Relaxed structures from a DFT study of Cl on Se's site beside a vacancy of Se in the same plane in free-standing monolayer 2H-WSe2

They can include metastable forms and reference structures, such as a clean host or a free molecule. Learned potentials proposed many of the starting structures, and made any amorphous part.

A slab (ClSe70W36, charge -2, net moment 1 μB), relaxed in r2SCAN+rVV10:
107
Lattice="19.7951 0 0 -9.8975 17.143 0 0 0 19" pbc="T T F"
Se -1.65 4.798 7.678
Se 1.731 4.774 7.795
Se 3.314 1.9 7.907
Se 13.177 1.895 7.94
Se 16.508 1.928 7.9
Se 14.812 4.771 7.884
Se -3.324 7.58 7.906
Se 0.015 7.595 7.873
Se 3.324 7.626 7.941
Se -1.654 10.465 7.931
Se 1.657 10.476 7.944
Se 6.603 1.901 7.964
Se 9.889 1.902 7.968
Se -0.062 1.979 7.957
Se 4.971 4.767 7.953
Se 8.251 4.768 7.979
Se 11.538 4.768 7.964
Se 6.609 7.627 7.982
Se 9.895 7.627 7.993
Se 13.184 7.626 7.964
Se -4.955 10.47 7.961
Se 4.958 10.49 7.984
Se 8.251 10.487 8.003
Se 11.543 10.483 7.996
Se -6.609 13.335 7.992
Se -3.303 13.325 7.97
Se 0.001 13.328 7.967
Se 3.307 13.337 7.984
Se 6.607 13.349 8
Se 9.893 13.347 8.002
Se -8.266 16.201 7.954
Se -4.953 16.186 7.969
Se -1.651 16.183 7.967
Se 1.647 16.185 7.968
Se 4.962 16.205 7.977
Se 8.25 16.218 7.98
W 0.02 5.548 9.392
W 1.693 2.956 9.508
W 17.972 3.128 9.534
W 16.554 5.553 9.482
W -1.657 8.519 9.543
W 0.012 0.029 9.597
W 3.277 0.017 9.611
W 13.197 0.003 9.624
W 16.503 0.068 9.62
W 4.932 2.853 9.608
W 8.245 2.86 9.633
W 11.546 2.86 9.62
W 14.851 2.87 9.567
W 3.275 5.698 9.58
W 6.596 5.717 9.638
W 9.903 5.71 9.644
W 13.209 5.711 9.609
W 1.643 8.548 9.571
W 4.952 8.575 9.633
W 11.553 8.57 9.648
W 14.85 8.551 9.605
W -6.586 11.419 9.648
W -3.294 11.404 9.618
W -0.003 11.401 9.609
W 3.288 11.42 9.636
W -4.945 14.286 9.637
W -1.653 14.277 9.629
W 1.648 14.284 9.634
W 4.948 14.306 9.65
W -3.301 17.137 9.627
W -0.003 17.138 9.63
W 8.245 8.575 9.657
W 6.598 11.438 9.659
W 9.9 11.439 9.664
W -8.252 14.316 9.651
W 8.251 14.321 9.657
Cl -0.089 2.058 11.091
Se -0.043 7.43 11.129
Se 3.243 1.941 11.246
Se 14.934 4.744 11.242
Se 1.55 4.759 11.238
Se -3.246 7.463 11.182
Se -1.644 10.396 11.249
Se 6.579 1.907 11.282
Se 9.901 1.905 11.288
Se 13.217 1.924 11.263
Se 16.523 2.046 11.274
Se 4.911 4.759 11.27
Se 8.243 4.759 11.301
Se 11.576 4.757 11.289
Se 3.267 7.598 11.254
Se 6.585 7.615 11.308
Se 9.904 7.614 11.312
Se 13.226 7.602 11.286
Se -4.921 10.439 11.292
Se 1.624 10.423 11.273
Se 4.934 10.474 11.305
Se 8.247 10.482 11.322
Se 11.56 10.475 11.315
Se -6.594 13.339 11.302
Se -3.295 13.31 11.289
Se -0.005 13.305 11.282
Se 3.292 13.33 11.3
Se 6.598 13.358 11.315
Se 9.899 13.36 11.317
Se -8.261 16.245 11.295
Se -4.966 16.206 11.282
Se -1.653 16.184 11.292
Se 1.652 16.193 11.292
Se 4.966 16.237 11.291
Se 8.257 16.266 11.284

A slab (ClSe70W36, charge -2, net moment 1 μB), relaxed in r2SCAN+rVV10:
107
Lattice="19.7951 0 0 -9.8975 17.143 0 0 0 19" pbc="T T F"
Se -1.649 4.769 7.718
Se 1.727 4.821 7.708
Se -3.324 7.621 7.849
Se -0.008 1.892 7.859
Se 3.268 1.913 7.912
Se 6.602 1.905 7.919
Se 9.898 1.909 7.938
Se 13.203 1.909 7.918
Se 16.546 1.941 7.898
Se 4.954 4.768 7.923
Se 11.545 4.767 7.933
Se 14.831 4.772 7.855
Se -0.003 7.594 7.862
Se 3.307 7.628 7.923
Se 13.183 7.628 7.925
Se -4.955 10.48 7.929
Se -1.65 10.485 7.901
Se 1.652 10.48 7.919
Se -3.3 13.337 7.934
Se 0.006 13.341 7.938
Se -8.26 16.174 7.92
Se -4.948 16.187 7.924
Se -1.646 16.194 7.94
Se 1.658 16.196 7.942
Se 4.969 16.209 7.945
Se 8.256 16.195 7.934
Se 8.248 4.767 7.95
Se 6.598 7.625 7.95
Se 9.89 7.622 7.957
Se 4.95 10.484 7.96
Se 8.244 10.479 7.969
Se 11.54 10.48 7.957
Se -6.602 13.331 7.954
Se 3.309 13.342 7.956
Se 6.603 13.342 7.966
Se 9.893 13.332 7.962
W 1.558 3.065 9.434
W 0.059 5.529 9.403
W -3.248 5.672 9.443
W 14.87 2.898 9.544
W -1.586 3.007 9.492
W -1.684 8.545 9.519
W 6.592 0.008 9.593
W 9.903 0.005 9.602
W 13.209 0.017 9.599
W 16.531 0.045 9.586
W 4.947 2.859 9.565
W 8.241 2.853 9.602
W 11.558 2.86 9.593
W 3.246 5.694 9.56
W 6.587 5.718 9.607
W 9.905 5.712 9.612
W 13.22 5.715 9.574
W -4.939 8.554 9.568
W 1.631 8.555 9.554
W 4.943 8.567 9.61
W 8.241 8.568 9.626
W 11.547 8.571 9.612
W -6.592 11.422 9.612
W -3.291 11.423 9.586
W -0.002 11.419 9.584
W 3.285 11.426 9.611
W 6.595 11.434 9.629
W 9.897 11.429 9.629
W -8.252 14.295 9.618
W -4.941 14.294 9.604
W -1.65 14.285 9.599
W 1.651 14.294 9.608
W 4.955 14.306 9.62
W 8.252 14.306 9.623
W -9.886 17.134 9.57
W -6.62 17.113 9.576
Se 3.178 1.971 11.132
Se -0.059 7.445 11.107
Cl -0.07 1.937 11.185
Se 13.242 1.938 11.238
Se 16.595 2.052 11.192
Se 4.901 4.751 11.237
Se 14.96 4.78 11.201
Se -3.252 7.511 11.182
Se 3.253 7.596 11.235
Se 13.224 7.607 11.248
Se -1.646 10.421 11.224
Se 6.57 1.911 11.257
Se 9.905 1.912 11.262
Se 1.547 4.763 11.28
Se 8.242 4.757 11.267
Se 11.584 4.762 11.258
Se 6.58 7.61 11.283
Se 9.903 7.612 11.281
Se -4.923 10.446 11.253
Se 1.621 10.434 11.251
Se 4.93 10.471 11.278
Se 8.244 10.475 11.292
Se 11.558 10.472 11.282
Se -6.588 13.334 11.27
Se -3.294 13.322 11.261
Se -0.003 13.32 11.259
Se 3.296 13.339 11.274
Se 9.899 13.344 11.288
Se 6.598 13.351 11.286
Se -8.254 16.215 11.266
Se -4.96 16.209 11.26
Se -1.653 16.196 11.258
Se 1.661 16.205 11.267
Se 4.979 16.242 11.263
Se 8.258 16.239 11.264

A slab (ClSe70W36, charge -2, net moment 3 μB), relaxed in r2SCAN+rVV10:
107
Lattice="19.7951 0 0 -9.8975 17.143 0 0 0 19" pbc="T T F"
Se -1.662 4.747 7.711
Se 16.509 1.901 7.848
Se 1.67 4.792 7.806
Se -3.314 7.629 7.843
Se 0.029 1.893 7.871
Se 3.318 1.907 7.891
Se 6.605 1.91 7.939
Se 9.899 1.907 7.944
Se 13.2 1.903 7.919
Se 4.948 4.771 7.938
Se 11.549 4.764 7.937
Se 14.844 4.766 7.863
Se 0.001 7.599 7.866
Se 3.304 7.614 7.939
Se 13.19 7.619 7.925
Se -4.954 10.476 7.927
Se -1.649 10.484 7.903
Se 1.651 10.47 7.929
Se -6.606 13.33 7.946
Se -3.3 13.336 7.933
Se 0.005 13.337 7.94
Se -8.253 16.183 7.916
Se -4.948 16.19 7.93
Se -1.647 16.193 7.942
Se 1.651 16.19 7.939
Se 4.956 16.192 7.941
Se 8.232 16.168 7.895
Se 8.246 4.767 7.956
Se 6.597 7.62 7.961
Se 9.894 7.617 7.961
Se 4.945 10.475 7.96
Se 8.242 10.473 7.968
Se 11.54 10.474 7.953
Se 3.302 13.33 7.954
Se 6.596 13.329 7.961
Se 9.89 13.328 7.953
W -1.659 2.945 9.439
W -0.051 5.598 9.44
W -3.216 5.698 9.446
W 14.891 2.869 9.538
W 1.678 2.961 9.494
W -1.668 8.545 9.524
W 9.849 17.106 9.542
W 3.291 0.014 9.574
W 6.593 -0.001 9.599
W 9.904 0.001 9.605
W 13.2 0.006 9.594
W 16.531 0.032 9.57
W 4.937 2.856 9.588
W 8.252 2.86 9.61
W 11.561 2.858 9.595
W 3.242 5.69 9.579
W 6.589 5.714 9.618
W 9.905 5.706 9.616
W 13.226 5.712 9.574
W 1.627 8.548 9.569
W -4.933 8.55 9.568
W 4.942 8.569 9.617
W 8.245 8.566 9.628
W 11.558 8.567 9.611
W -3.294 11.42 9.584
W -0.007 11.416 9.586
W 3.286 11.421 9.614
W 6.59 11.426 9.628
W 9.897 11.428 9.623
W 13.199 11.419 9.606
W -4.947 14.289 9.599
W -1.651 14.283 9.6
W 1.652 14.292 9.608
W 4.949 14.293 9.615
W 8.244 14.308 9.612
W 11.54 14.294 9.604
Cl -0.034 1.984 11.074
Se 3.249 1.932 11.214
Se 13.248 1.93 11.232
Se 16.589 2.018 11.197
Se 1.51 4.758 11.236
Se 14.981 4.774 11.184
Se -3.244 7.523 11.192
Se -0.069 7.481 11.155
Se 3.257 7.593 11.246
Se 13.232 7.601 11.249
Se -4.927 10.446 11.249
Se -1.652 10.425 11.225
Se -8.272 16.227 11.234
Se 6.585 1.908 11.261
Se 9.913 1.908 11.266
Se 4.906 4.757 11.257
Se 8.246 4.758 11.278
Se 11.592 4.76 11.259
Se 6.584 7.612 11.286
Se 9.911 7.612 11.28
Se 1.62 10.437 11.255
Se 4.93 10.471 11.284
Se 8.246 10.476 11.289
Se 11.558 10.471 11.277
Se -6.599 13.335 11.262
Se -3.299 13.321 11.257
Se -0.004 13.32 11.259
Se 3.295 13.334 11.274
Se 6.598 13.346 11.279
Se 9.896 13.346 11.275
Se -4.967 16.202 11.253
Se -1.652 16.19 11.263
Se 1.66 16.2 11.269
Se 4.977 16.232 11.251
Se 8.237 16.227 11.27

A slab (ClSe70W36, net moment 1 μB), relaxed in HSE06:
107
Lattice="19.7233 0 0 -9.8616 17.0809 0 0 0 19" pbc="T T F"
Se -1.632 4.734 7.707
Se 16.424 1.887 7.838
Se 0.016 7.606 7.848
Se -0.028 1.91 7.869
Se 3.28 1.915 7.912
Se 6.569 1.909 7.948
Se 9.853 1.907 7.948
Se 13.133 1.901 7.915
Se 1.659 4.759 7.855
Se 4.931 4.756 7.944
Se 11.511 4.756 7.948
Se 14.813 4.768 7.894
Se -3.296 7.551 7.895
Se 3.3 7.598 7.932
Se 13.148 7.593 7.947
Se -4.935 10.427 7.945
Se -1.649 10.448 7.914
Se 1.65 10.444 7.933
Se -3.296 13.29 7.945
Se -0.003 13.292 7.941
Se -8.235 16.13 7.928
Se -4.942 16.138 7.947
Se -1.652 16.139 7.947
Se 1.638 16.135 7.942
Se 4.934 16.132 7.938
Se 8.221 16.123 7.925
Se 8.219 4.755 7.963
Se 6.58 7.596 7.965
Se 9.864 7.595 7.97
Se 4.936 10.443 7.96
Se 8.221 10.438 7.973
Se 11.505 10.436 7.968
Se -6.582 13.281 7.959
Se 3.29 13.288 7.952
Se 6.577 13.284 7.96
Se 9.86 13.282 7.965
W 17.98 2.946 9.439
W -0.079 5.677 9.433
W 1.614 2.89 9.518
W 14.818 2.851 9.538
W -3.149 5.596 9.495
W -1.637 8.51 9.534
W 3.256 0.023 9.588
W 6.564 0.01 9.607
W 9.859 0.006 9.606
W 13.153 0.013 9.591
W 16.457 0.037 9.572
W 19.706 0.018 9.557
W 4.91 2.855 9.599
W 8.211 2.853 9.615
W 11.512 2.853 9.599
W 3.257 5.697 9.58
W 6.565 5.696 9.622
W 9.872 5.693 9.624
W 13.181 5.694 9.594
W -4.914 8.512 9.591
W 1.63 8.524 9.571
W 4.926 8.541 9.616
W 8.22 8.541 9.634
W 11.516 8.536 9.626
W -6.568 11.381 9.621
W -3.286 11.379 9.595
W -0.005 11.38 9.588
W 3.281 11.387 9.611
W 6.575 11.392 9.628
W 9.864 11.389 9.632
W -8.223 14.25 9.618
W -4.939 14.239 9.61
W -1.649 14.237 9.604
W 1.642 14.239 9.605
W 4.934 14.244 9.612
W 8.216 14.248 9.617
Cl -0.093 2.003 11.042
Se 3.223 1.936 11.228
Se 13.184 1.921 11.234
Se 16.48 1.999 11.213
Se 14.92 4.732 11.2
Se 1.502 4.763 11.181
Se -3.212 7.475 11.192
Se -0.053 7.496 11.184
Se -1.642 10.391 11.229
Se 4.952 16.171 11.248
Se 8.219 16.176 11.25
Se 6.554 1.907 11.268
Se 9.868 1.904 11.266
Se 4.887 4.75 11.262
Se 8.216 4.746 11.281
Se 11.544 4.743 11.268
Se 3.255 7.582 11.252
Se 6.563 7.591 11.286
Se 9.872 7.587 11.29
Se 13.184 7.574 11.27
Se -4.906 10.407 11.263
Se 1.623 10.411 11.251
Se 4.919 10.439 11.279
Se 8.217 10.442 11.293
Se 11.517 10.435 11.288
Se -6.575 13.29 11.275
Se -3.289 13.277 11.262
Se -0.005 13.275 11.258
Se 3.283 13.292 11.27
Se 6.572 13.301 11.281
Se 9.86 13.3 11.283
Se -1.651 16.136 11.265
Se 1.651 16.143 11.26
Se -8.247 16.176 11.254
Se -4.957 16.152 11.258

A slab (ClSe70W36, charge -1), relaxed in HSE06:
107
Lattice="19.7233 0 0 -9.8616 17.0809 0 0 0 19" pbc="T T F"
Se -1.642 4.771 7.693
Se 1.733 4.754 7.8
Se 3.301 1.898 7.899
Se 6.58 1.897 7.948
Se 13.122 1.887 7.921
Se 16.44 1.913 7.881
Se -0.074 1.977 7.944
Se 4.956 4.752 7.942
Se 14.763 4.752 7.88
Se -3.31 7.548 7.898
Se 0.019 7.57 7.864
Se 3.316 7.602 7.927
Se -1.648 10.423 7.923
Se 1.652 10.439 7.933
Se -8.246 16.15 7.95
Se 9.852 1.895 7.954
Se 8.225 4.751 7.967
Se 11.499 4.752 7.953
Se 6.589 7.601 7.969
Se 9.862 7.599 7.979
Se 13.138 7.597 7.954
Se -4.938 10.432 7.954
Se 11.502 10.445 7.984
Se 4.943 10.451 7.973
Se 8.223 10.45 7.989
Se -6.587 13.289 7.977
Se -3.294 13.277 7.958
Se -0.001 13.278 7.954
Se 3.296 13.289 7.969
Se 6.583 13.301 7.983
Se 9.857 13.299 7.99
Se -4.937 16.128 7.958
Se -1.648 16.125 7.955
Se 1.64 16.124 7.955
Se 4.946 16.145 7.966
Se 8.225 16.154 7.964
W 0.026 5.543 9.385
W 1.677 2.93 9.5
W 17.889 3.079 9.522
W 16.493 5.536 9.479
W -1.648 8.483 9.535
W -0.01 0.043 9.589
W 3.264 0.02 9.599
W 6.571 0.003 9.613
W 13.146 0.01 9.608
W 16.457 0.057 9.607
W 4.923 2.843 9.594
W 8.214 2.846 9.618
W 11.504 2.847 9.604
W 14.787 2.844 9.551
W 3.275 5.69 9.57
W 6.577 5.697 9.624
W 9.869 5.693 9.63
W 13.163 5.69 9.598
W 1.645 8.518 9.561
W 4.936 8.541 9.619
W 8.221 8.546 9.643
W 11.511 8.539 9.636
W 14.798 8.515 9.593
W -6.567 11.385 9.635
W -3.282 11.365 9.606
W -0.003 11.362 9.596
W 3.279 11.382 9.621
W 6.578 11.402 9.644
W -4.933 14.233 9.623
W -1.648 14.225 9.615
W 1.641 14.229 9.619
W -8.222 14.265 9.638
W 4.934 14.25 9.634
W 8.217 14.266 9.644
W -0.003 17.076 9.614
W 9.865 11.398 9.65
Cl -0.097 2.055 11.071
Se -0.034 7.41 11.123
Se 3.236 1.938 11.23
Se 13.163 1.915 11.25
Se 1.554 4.744 11.217
Se 14.88 4.714 11.227
Se -3.234 7.438 11.174
Se 3.261 7.577 11.245
Se -1.638 10.359 11.234
Se 6.557 1.902 11.27
Se 9.864 1.897 11.272
Se 16.445 2.025 11.269
Se 4.899 4.743 11.255
Se 8.217 4.741 11.285
Se 11.534 4.739 11.273
Se 6.565 7.589 11.292
Se 9.87 7.587 11.298
Se 13.178 7.575 11.274
Se -4.906 10.402 11.275
Se 1.621 10.39 11.257
Se 4.919 10.437 11.287
Se 8.218 10.446 11.307
Se 11.518 10.438 11.301
Se -6.572 13.294 11.29
Se -3.284 13.263 11.274
Se -0.006 13.257 11.267
Se 3.281 13.284 11.283
Se 6.572 13.309 11.302
Se 9.863 13.311 11.303
Se -4.948 16.148 11.266
Se -1.649 16.126 11.273
Se 1.646 16.134 11.273
Se -8.238 16.192 11.276
Se 4.946 16.177 11.271
Se 8.226 16.2 11.279

A slab (ClSe70W36, charge +1), relaxed in rev-vdW-DF2:
107
Lattice="19.8263 0 0 -9.9132 17.1701 0 0 0 19" pbc="T T F"
Se -1.667 4.77 7.68
Se -0.028 1.907 7.854
Se 3.304 1.922 7.894
Se 6.607 1.919 7.932
Se 9.913 1.917 7.933
Se 13.219 1.916 7.907
Se 16.55 1.924 7.856
Se 1.639 4.786 7.863
Se 4.949 4.781 7.934
Se 8.257 4.78 7.945
Se 11.564 4.781 7.927
Se 14.877 4.797 7.864
Se -3.323 7.61 7.862
Se 0.012 7.603 7.864
Se 3.309 7.629 7.929
Se 9.907 7.635 7.949
Se 13.207 7.637 7.92
Se -4.964 10.489 7.922
Se -1.653 10.493 7.903
Se 1.658 10.485 7.927
Se 11.559 10.493 7.946
Se -6.617 13.351 7.938
Se -3.308 13.356 7.927
Se 0.005 13.356 7.93
Se 3.313 13.355 7.944
Se 6.611 13.352 7.949
Se 9.909 13.351 7.947
Se -8.274 16.209 7.911
Se -4.962 16.22 7.927
Se -1.652 16.222 7.93
Se 1.659 16.221 7.932
Se 4.972 16.224 7.93
Se 8.266 16.206 7.913
Se 6.608 7.634 7.952
Se 4.959 10.492 7.951
Se 8.258 10.492 7.956
W 1.619 2.878 9.532
W 14.913 2.891 9.548
W -1.658 3.011 9.461
W -0.127 5.642 9.477
W -3.196 5.659 9.478
W -1.654 8.54 9.542
W -0.009 0.014 9.568
W 3.279 0.02 9.589
W 6.603 0.008 9.608
W 9.918 0.007 9.611
W 13.234 0.019 9.602
W 16.557 0.045 9.585
W 4.938 2.869 9.606
W 8.259 2.868 9.618
W 11.58 2.873 9.603
W 3.266 5.718 9.6
W 6.597 5.724 9.629
W 9.92 5.725 9.625
W 13.242 5.728 9.591
W 1.635 8.556 9.592
W 4.947 8.579 9.628
W 8.258 8.585 9.637
W 11.57 8.583 9.623
W 14.879 8.562 9.588
W -6.606 11.441 9.619
W -3.304 11.434 9.597
W -0.003 11.433 9.599
W 3.298 11.441 9.624
W 6.608 11.449 9.636
W 9.912 11.447 9.634
W -8.265 14.32 9.62
W -4.963 14.31 9.61
W -1.654 14.308 9.608
W 1.656 14.312 9.615
W 4.966 14.323 9.623
W 8.263 14.32 9.625
Cl -0.056 1.997 11.082
Se 16.609 2.037 11.218
Se 1.508 4.757 11.216
Se 14.989 4.781 11.219
Se -3.25 7.525 11.213
Se -0.065 7.514 11.214
Se 3.251 1.934 11.258
Se 6.595 1.914 11.29
Se 9.927 1.916 11.29
Se 13.267 1.942 11.261
Se 4.916 4.769 11.293
Se 8.26 4.77 11.305
Se 11.601 4.773 11.289
Se 3.271 7.615 11.291
Se 6.598 7.627 11.315
Se 9.921 7.628 11.311
Se 13.242 7.62 11.287
Se -1.654 10.438 11.256
Se -4.938 10.464 11.283
Se 1.629 10.461 11.285
Se 4.945 10.489 11.311
Se 8.26 10.494 11.32
Se 11.575 10.489 11.308
Se -3.305 13.344 11.283
Se -0.003 13.343 11.285
Se -6.607 13.356 11.297
Se 3.305 13.361 11.3
Se 6.609 13.368 11.31
Se 9.915 13.365 11.309
Se -4.977 16.232 11.279
Se -1.654 16.219 11.288
Se 1.667 16.231 11.288
Se -8.28 16.252 11.279
Se 4.988 16.263 11.281
Se 8.269 16.256 11.281

A slab (ClSe70W36, net moment 1 μB), relaxed in rev-vdW-DF2:
107
Lattice="19.8263 0 0 -9.9132 17.1701 0 0 0 19" pbc="T T F"
Se -1.645 4.776 7.68
Se 16.528 1.915 7.847
Se 1.681 4.782 7.825
Se 0.016 7.631 7.84
Se -0.047 1.937 7.875
Se 3.3 1.919 7.894
Se 6.606 1.915 7.931
Se 9.906 1.913 7.933
Se 13.203 1.907 7.903
Se 4.962 4.778 7.926
Se 8.262 4.778 7.946
Se 11.565 4.778 7.93
Se 14.872 4.787 7.87
Se -3.317 7.589 7.882
Se 3.319 7.636 7.915
Se 6.616 7.636 7.949
Se 13.213 7.633 7.93
Se -4.961 10.484 7.93
Se -1.657 10.49 7.905
Se 1.659 10.496 7.919
Se 4.963 10.499 7.949
Se -6.618 13.353 7.949
Se -3.312 13.354 7.934
Se -0.001 13.356 7.931
Se 3.311 13.359 7.944
Se -8.28 16.219 7.919
Se -4.965 16.218 7.934
Se -1.658 16.218 7.934
Se 1.651 16.216 7.932
Se 4.967 16.224 7.932
Se 8.265 16.217 7.923
Se 9.914 7.635 7.954
Se 8.264 10.496 7.961
Se 11.564 10.494 7.956
Se 6.614 13.359 7.952
Se 9.911 13.357 7.957
W -0.052 5.656 9.429
W 1.631 2.912 9.518
W 14.891 2.87 9.549
W 18.069 3.024 9.478
W -3.199 5.595 9.493
W -1.647 8.539 9.54
W -0.011 0.026 9.572
W 3.276 0.021 9.595
W 6.6 0.008 9.612
W 9.911 0.003 9.612
W 13.223 0.014 9.602
W 16.546 0.048 9.589
W 4.939 2.867 9.602
W 8.255 2.865 9.618
W 11.571 2.867 9.604
W 3.277 5.72 9.582
W 6.602 5.725 9.625
W 9.922 5.722 9.628
W 13.243 5.719 9.597
W -4.942 8.559 9.594
W 1.642 8.564 9.574
W 4.953 8.583 9.62
W 8.262 8.586 9.638
W 11.574 8.58 9.63
W -6.601 11.44 9.628
W -3.302 11.432 9.603
W -0.004 11.433 9.597
W 3.298 11.444 9.62
W 6.61 11.454 9.637
W 9.916 11.451 9.641
W -8.266 14.328 9.629
W -4.962 14.311 9.618
W -1.657 14.306 9.612
W 1.651 14.31 9.615
W 4.962 14.323 9.625
W 8.261 14.328 9.631
Cl -0.091 2.026 11.074
Se 1.525 4.774 11.217
Se 14.979 4.754 11.235
Se -3.241 7.496 11.206
Se -0.046 7.504 11.192
Se 3.241 1.946 11.252
Se 6.589 1.916 11.291
Se 9.919 1.913 11.291
Se 13.249 1.932 11.264
Se 16.567 2.028 11.251
Se 4.917 4.772 11.284
Se 8.259 4.769 11.304
Se 11.599 4.767 11.291
Se 3.274 7.617 11.274
Se 6.598 7.628 11.31
Se 9.923 7.626 11.314
Se 13.25 7.614 11.291
Se -1.65 10.432 11.255
Se -4.932 10.459 11.291
Se 1.631 10.458 11.278
Se 4.945 10.491 11.306
Se 8.261 10.496 11.32
Se 11.577 10.489 11.314
Se -3.305 13.342 11.29
Se -0.005 13.339 11.286
Se -6.608 13.359 11.303
Se 3.302 13.359 11.299
Se 6.607 13.372 11.312
Se 9.914 13.371 11.313
Se -4.979 16.235 11.285
Se -1.658 16.218 11.291
Se 1.66 16.226 11.289
Se -8.285 16.265 11.287
Se 4.979 16.261 11.281
Se 8.267 16.268 11.284

A slab (ClSe70W36, charge -1), relaxed in rev-vdW-DF2:
107
Lattice="19.8263 0 0 -9.9132 17.1701 0 0 0 19" pbc="T T F"
Se -1.648 4.799 7.67
Se 1.732 4.784 7.784
Se 3.312 1.911 7.887
Se 6.611 1.91 7.934
Se 9.904 1.908 7.94
Se 13.195 1.901 7.91
Se 16.531 1.929 7.873
Se -0.071 1.981 7.922
Se 4.978 4.777 7.926
Se 11.558 4.777 7.937
Se 14.842 4.776 7.865
Se -3.327 7.587 7.888
Se 0.019 7.613 7.85
Se 3.329 7.642 7.913
Se 13.208 7.637 7.938
Se -4.962 10.489 7.937
Se -1.657 10.48 7.91
Se 1.66 10.497 7.92
Se -3.311 13.35 7.943
Se -0.001 13.352 7.94
Se -8.285 16.234 7.932
Se -4.962 16.215 7.943
Se -1.656 16.213 7.942
Se 1.65 16.212 7.942
Se 4.97 16.232 7.95
Se 8.266 16.24 7.949
Se 8.266 4.777 7.953
Se 6.621 7.641 7.955
Se 9.913 7.639 7.964
Se 4.967 10.506 7.96
Se 8.265 10.505 7.975
Se 11.563 10.5 7.969
Se -6.62 13.36 7.962
Se 3.313 13.361 7.956
Se 6.616 13.372 7.969
Se 9.909 13.369 7.975
W 0.016 5.578 9.395
W 1.672 2.949 9.501
W 18.007 3.103 9.529
W 16.584 5.557 9.485
W -1.653 8.53 9.541
W -0.004 0.044 9.59
W 3.281 0.02 9.603
W 6.604 0.006 9.618
W 9.91 -0.001 9.621
W 13.217 0.013 9.615
W 16.54 0.061 9.61
W 4.945 2.861 9.6
W 8.255 2.863 9.624
W 11.565 2.864 9.611
W 14.868 2.866 9.56
W 3.288 5.718 9.575
W 6.607 5.727 9.629
W 9.921 5.723 9.635
W 13.232 5.718 9.603
W 1.65 8.566 9.568
W 4.959 8.586 9.625
W 8.262 8.59 9.648
W 11.571 8.584 9.639
W 14.877 8.564 9.597
W -6.599 11.445 9.639
W -3.3 11.428 9.611
W -0.003 11.426 9.602
W 3.294 11.444 9.628
W 6.611 11.462 9.649
W -8.264 14.34 9.643
W -4.958 14.31 9.628
W -1.656 14.303 9.62
W 1.65 14.307 9.625
W 4.96 14.329 9.639
W 8.26 14.341 9.648
W 9.917 11.458 9.654
Cl -0.098 2.053 11.1
Se 1.555 4.767 11.243
Se -3.25 7.475 11.196
Se -0.037 7.453 11.153
Se 6.588 1.915 11.296
Se 9.915 1.91 11.298
Se 13.235 1.929 11.277
Se 3.244 1.952 11.251
Se 16.544 2.041 11.288
Se 14.956 4.744 11.255
Se 4.921 4.769 11.282
Se 8.258 4.768 11.309
Se 11.594 4.766 11.299
Se 3.275 7.615 11.27
Se 6.598 7.629 11.317
Se 9.921 7.628 11.322
Se 13.248 7.615 11.296
Se -1.647 10.416 11.259
Se 1.628 10.447 11.284
Se -4.93 10.459 11.3
Se 4.944 10.492 11.312
Se 8.26 10.5 11.33
Se 11.579 10.493 11.324
Se -3.302 13.336 11.299
Se -0.006 13.33 11.293
Se -6.606 13.364 11.313
Se 3.299 13.356 11.309
Se 6.607 13.38 11.326
Se 9.915 13.381 11.326
Se -4.975 16.236 11.292
Se -1.658 16.214 11.299
Se 1.655 16.221 11.3
Se -8.28 16.276 11.302
Se 4.974 16.265 11.297
Se 8.27 16.287 11.3
